KBiN2 (Fd-3m)

KBiN2 was built from RbVN2 (Fd-3m; itself a constructed crystal) by replacing Rb by K, then replacing V by Ta, then replacing Ta by Bi.

VASP relaxed the cell in r2SCAN, with PBE PAW potentials (N, K_sv, Bi_d), a 520 eV cutoff, Gaussian smearing of 0.1 eV. A copy was also relaxed with PBEsol (VASP) and the machine-learned potential PET-OMAD-S.

Computing times, on virtual CPUs of a shared Intel Xeon server
Method | k-points | One run
r2SCAN (VASP) | 7×7×7 | 5.6 min on 1 CPU
PBEsol (VASP) | 7×7×7 | 2.2 min on 1 CPU
TASK (VASP) | 7×7×7 | 29 min on 1 CPU
r2SCAN+rVV10 (VASP) | 7×7×7 | 6.9 min on 8 CPUs
HSE06 (VASP) | 4×4×4 | 16 min on 16 CPUs
PET-OMAD-S | n/a | under 1 s on 1 CPU
One run is the wall time to compute the 8-atom cell from scratch, at fixed geometry with those k-points, plus any analysis of its bands, orbitals and charges, which differs between methods.

A machine-learned potential finds that this structure, once disturbed, distorts and gains at least 545 meV per atom. Optical values are for the mean permittivity over polarisations, from direct transitions, broadened by 0.1 eV or more, and lack excitons, local fields and phonons. They have a k-mesh of their own (10×10×10), which can leave them a few per cent off. Free electrons have Gaussian fillings of 0.2 eV here, and an assumed damping of 0.1 eV. In tests on known metals, the reflectance of orange or red light was typically 5 points off, but up to 30 in coloured ones such as copper and gold.

The crystal is cubic (Fd-3m). Its primitive cell in JSON:
{"lattice_angstrom": [[0.0, 4.7441, 4.7441], [4.7441, 0.0, 4.7441], [4.7441, 4.7441, 0.0]], "species": ["N", "N", "N", "N", "Bi", "Bi", "K", "K"], "fractional": [[0.125, 0.125, 0.125], [0.625, 0.125, 0.125], [0.125, 0.125, 0.625], [0.125, 0.625, 0.125], [0.0, 0.0, 0.0], [0.25, 0.25, 0.25], [0.75, 0.75, 0.75], [0.5, 0.5, 0.5]]}

Property | Method and value
Formation energy (eV/atom) | r2SCAN gives 1.014, PBEsol gives 1.007, PET-OMAD-S gives 1.010
Volume per atom (Å³) | r2SCAN gives 26.69, PBEsol gives 27.15, PET-OMAD-S gives 27.17
Reflectance at 589 nm (%) | r2SCAN gives 15.8, PBEsol gives 10.0
Refractive index at 589 nm | r2SCAN gives 1.37, PBEsol gives 1.51

It has no band gap in r2SCAN, and the states at the Fermi level are mainly N p.

At 0 K, PET-OMAD-S finds it unstable, with imaginary vibration at the zone centre (down to 235i cm⁻¹). In r2SCAN it is unstable against its elements.